Relaxed structures: Fm-3m BaF2(111) on P63/mmc SrCuAs(0001)

2 cells of BaF2(111) on 2 of SrCuAs(0001), with [10-1] along [2-1-10]; the film is strained by −2.5% and −2.5% in the plane and +2.3% along its normal. The learned potential PET-MAD placed the film on the substrate, for up to three pairs of terminations. DFT then relaxed up to 6 Å on each side of the interface, with the rest of the substrate held and the rest of the film rigid, and the same atoms of each slab alone.

The interface (12 As, 12 Ba, 12 Cu, 24 F and 12 Sr atoms), relaxed in r2SCAN+rVV10:
72
Lattice="-2.121 3.6737 0 -6.363 -3.6737 0 0 0 60.48" pbc="T T F"
Sr -6.303 -3.636 7.023
Cu -2.179 -1.258 8.715
As -2.147 1.211 8.7
As -4.235 -2.444 8.839
Cu -6.308 -1.192 8.853
Sr -4.231 0.007 10.884
Sr -0.011 -0.006 10.919
Cu -4.242 -2.449 13.014
As -6.363 -1.225 13.014
As -2.121 -1.225 13.014
Cu -2.121 1.225 13.014
Sr -4.242 0 15.142
Sr 0 0 15.142
As -4.242 -2.449 17.27
Cu -6.363 -1.225 17.27
Cu -2.121 -1.225 17.27
As -2.121 1.225 17.27
Sr -4.242 0 19.398
Sr 0 0 19.398
Cu -4.242 -2.449 21.526
As -6.363 -1.225 21.526
As -2.121 -1.225 21.526
Cu -2.121 1.225 21.526
Sr -4.242 0 23.654
Sr 0 0 23.654
As -4.242 -2.449 25.782
Cu -6.363 -1.225 25.782
Cu -2.121 -1.225 25.782
As -2.121 1.225 25.782
Sr -8.472 0.005 27.933
Sr -4.229 0.006 27.89
Cu -6.4 1.201 29.969
As -4.173 2.485 30.049
As -6.36 -1.226 30.074
Cu -2.048 1.264 30.08
Sr -4.203 0.02 31.728
F -6.379 1.196 33.227
F -2.676 0.89 33.563
Ba -6.771 -1.479 33.787
Ba -4.554 2.255 34.648
F -2.323 3.538 35.062
F -4.723 -0.294 35.26
F -6.756 -1.472 37.026
F -4.599 2.224 37.162
Ba -4.655 -0.258 38.004
Ba -2.445 3.466 37.953
F -6.732 0.992 38.929
F -2.49 0.992 38.929
F -4.609 -0.231 40.674
F -2.488 3.442 40.674
Ba -6.731 0.993 41.62
Ba -2.489 0.993 41.62
F -6.732 -1.457 42.566
F -4.611 2.216 42.566
F -6.73 0.993 44.31
F -2.488 0.993 44.31
Ba -6.731 -1.456 45.257
Ba -4.61 2.217 45.257
F -4.611 -0.233 46.203
F -2.49 3.441 46.203
F -6.73 -1.456 47.947
F -4.609 2.218 47.947
Ba -4.613 -0.232 48.904
Ba -2.492 3.441 48.904
F -6.731 0.993 49.865
F -2.489 0.993 49.865
F -4.61 -0.235 51.572
F -2.489 3.439 51.572
Ba -6.733 0.989 52.538
Ba -2.491 0.989 52.538
F -6.731 -1.46 53.437
F -4.611 2.214 53.437

The strained slab of Fm-3m BaF2(111) alone (12 Ba and 24 F atoms), relaxed in r2SCAN+rVV10:
36
Lattice="-2.121 3.6737 0 -6.363 -3.6737 0 0 0 33.6" pbc="T T F"
F -6.686 1.01 6.802
F -2.444 1.009 6.806
Ba -6.686 -1.441 7.701
Ba -4.566 2.234 7.704
F -4.565 -0.217 8.668
F -2.444 3.457 8.667
F -6.686 -1.438 10.371
F -4.565 2.235 10.373
Ba -4.566 -0.217 11.335
Ba -2.445 3.457 11.335
F -6.685 1.009 12.291
F -2.443 1.009 12.291
F -4.563 -0.214 14.035
F -2.442 3.46 14.035
Ba -6.685 1.01 14.982
Ba -2.443 1.01 14.982
F -6.685 -1.44 15.928
F -4.564 2.233 15.928
F -6.684 1.01 17.672
F -2.442 1.01 17.672
Ba -6.685 -1.439 18.618
Ba -4.564 2.234 18.618
F -4.564 -0.216 19.564
F -2.443 3.458 19.564
F -6.684 -1.439 21.308
F -4.563 2.235 21.308
Ba -4.567 -0.216 22.266
Ba -2.446 3.458 22.266
F -6.685 1.01 23.227
F -2.443 1.01 23.227
F -4.564 -0.218 24.934
F -2.443 3.456 24.934
Ba -6.687 1.006 25.9
Ba -2.445 1.006 25.9
F -6.685 -1.443 26.798
F -4.564 2.231 26.798
